Relaxed structures: Ibam SiS2(110) on Fm-3m BaO(100)

2 cells of SiS2(110) on 4 of BaO(100), with [001] along [001]; the film is strained by +0.2% and −0.1% in the plane and +0.2% along its normal. The learned potential PET-MAD placed the film on the substrate, for up to three pairs of terminations. DFT then relaxed up to 6 Å on each side of the interface, with the rest of the substrate held and the rest of the film rigid, and the same atoms of each slab alone.

The interface (28 Ba, 28 O, 32 S and 16 Si atoms), relaxed in r2SCAN+rVV10:
104
Lattice="3.9007 3.9007 0 -7.8013 7.8013 0 0 0 50.4" pbc="T T F"
Ba -0.001 3.9 6.658
Ba 3.9 3.899 6.658
Ba -3.901 7.8 6.658
Ba -0.001 7.8 6.658
O -1.955 5.843 6.796
O 1.946 5.843 6.796
O -5.856 9.743 6.796
O -1.955 9.743 6.796
O -0.007 3.905 9.329
O 3.893 3.905 9.329
O -3.908 7.806 9.329
O -0.007 7.806 9.329
Ba -1.947 1.954 9.388
Ba 1.953 1.954 9.388
Ba -5.848 5.855 9.388
Ba -1.947 5.855 9.388
Ba 0 0 12.168
O -1.95 1.95 12.168
O 1.95 1.95 12.168
Ba -3.901 3.901 12.168
Ba 0 3.901 12.168
O -5.851 5.851 12.168
O -1.95 5.851 12.168
Ba -3.901 7.801 12.168
O 0 0 14.926
Ba -1.95 1.95 14.926
Ba 1.95 1.95 14.926
O -3.901 3.901 14.926
O 0 3.901 14.926
Ba -5.851 5.851 14.926
Ba -1.95 5.851 14.926
O -3.901 7.801 14.926
Ba 0 0 17.684
O -1.95 1.95 17.684
O 1.95 1.95 17.684
Ba -3.901 3.901 17.684
Ba 0 3.901 17.684
O -5.851 5.851 17.684
O -1.95 5.851 17.684
Ba -3.901 7.801 17.684
O 3.895 3.903 20.537
Ba -1.951 5.84 20.463
Ba 1.948 5.851 20.472
O -0.008 7.804 20.527
Ba -5.848 9.752 20.47
Ba -1.959 9.755 20.465
O 0.003 3.892 20.56
O -3.894 7.795 20.55
O -1.925 5.842 23.051
O 1.927 5.839 23.061
O -5.851 5.867 23.058
O -5.86 9.712 23.054
Ba -0.003 0.018 23.2
Ba 0.005 3.895 23.227
Ba -3.897 7.785 23.207
Ba -0.029 7.799 23.181
S -2.152 3.993 26.102
S -4.17 9.801 26.107
S 0.304 1.4 27.228
S -1.569 7.331 27.233
Si -1.464 5.248 27.677
Si 0.515 7.173 27.683
Si -5.416 9.099 27.683
Si -3.442 11.021 27.695
S 0.631 5.076 28.054
S -5.251 7.01 28.093
S -2.697 4.53 29.266
S -4.705 10.335 29.273
S -0.232 1.981 30.893
S -2.182 7.834 30.893
S 0.34 5.316 32.038
S -5.511 7.266 32.038
Si 0.47 3.232 32.471
Si 2.421 5.181 32.474
Si -3.43 7.131 32.474
Si -1.481 9.083 32.471
S 2.552 3.099 32.909
S -3.299 5.049 32.909
S -0.776 2.529 34.051
S -2.726 8.38 34.051
S -0.18 5.831 35.714
S -6.031 7.781 35.714
S 2.343 3.313 36.857
S -3.508 5.263 36.857
Si -1.427 5.128 37.293
Si 0.522 7.081 37.291
Si -5.329 9.031 37.291
Si -3.378 10.979 37.293
S -1.296 3.046 37.728
S -3.247 8.897 37.728
S -0.723 6.377 38.87
S -6.574 8.328 38.87
S 1.742 3.901 40.543
S -4.109 5.852 40.543
S -1.564 3.307 41.779
S -3.514 9.158 41.779
Si 0.533 3.16 42.136
Si 2.482 5.11 42.135
Si -3.369 7.06 42.135
Si -1.417 9.011 42.136
S 0.673 1.068 42.517
S -1.277 6.919 42.517
S 1.278 4.365 43.727
S -4.573 6.315 43.727

The strained slab of Ibam SiS2(110) alone (32 S and 16 Si atoms), relaxed in r2SCAN+rVV10:
48
Lattice="3.9007 3.9007 0 -7.8013 7.8013 0 0 0 30.72" pbc="T T F"
S -2.246 3.979 6.514
S -4.197 9.832 6.512
S 0.313 1.421 7.735
S -1.638 7.272 7.736
Si -1.496 5.178 8.108
Si 0.456 7.13 8.107
Si -5.395 9.079 8.106
Si -3.446 11.029 8.106
S 0.603 5.03 8.453
S -5.247 6.98 8.451
S -2.702 4.436 9.699
S -4.651 10.286 9.698
S -0.235 1.972 11.379
S -2.185 7.823 11.378
S 0.334 5.309 12.519
S -5.517 7.259 12.519
Si 0.464 3.225 12.952
Si 2.416 5.174 12.955
Si -3.435 7.124 12.955
Si -1.486 9.076 12.952
S 2.546 3.092 13.39
S -3.305 5.042 13.39
S -0.781 2.522 14.532
S -2.731 8.373 14.532
S -0.186 5.824 16.195
S -6.037 7.774 16.195
S 2.337 3.306 17.338
S -3.514 5.256 17.338
Si -1.433 5.122 17.774
Si 0.517 7.074 17.772
Si -5.334 9.024 17.772
Si -3.383 10.973 17.774
S -1.302 3.039 18.209
S -3.252 8.89 18.209
S -0.728 6.37 19.351
S -6.58 8.321 19.351
S 1.736 3.894 21.024
S -4.115 5.845 21.024
S -1.569 3.3 22.26
S -3.52 9.151 22.26
Si 0.528 3.153 22.617
Si 2.476 5.103 22.616
Si -3.375 7.053 22.616
Si -1.422 9.004 22.617
S 0.668 1.061 22.998
S -1.283 6.912 22.998
S 1.272 4.358 24.208
S -4.579 6.309 24.208
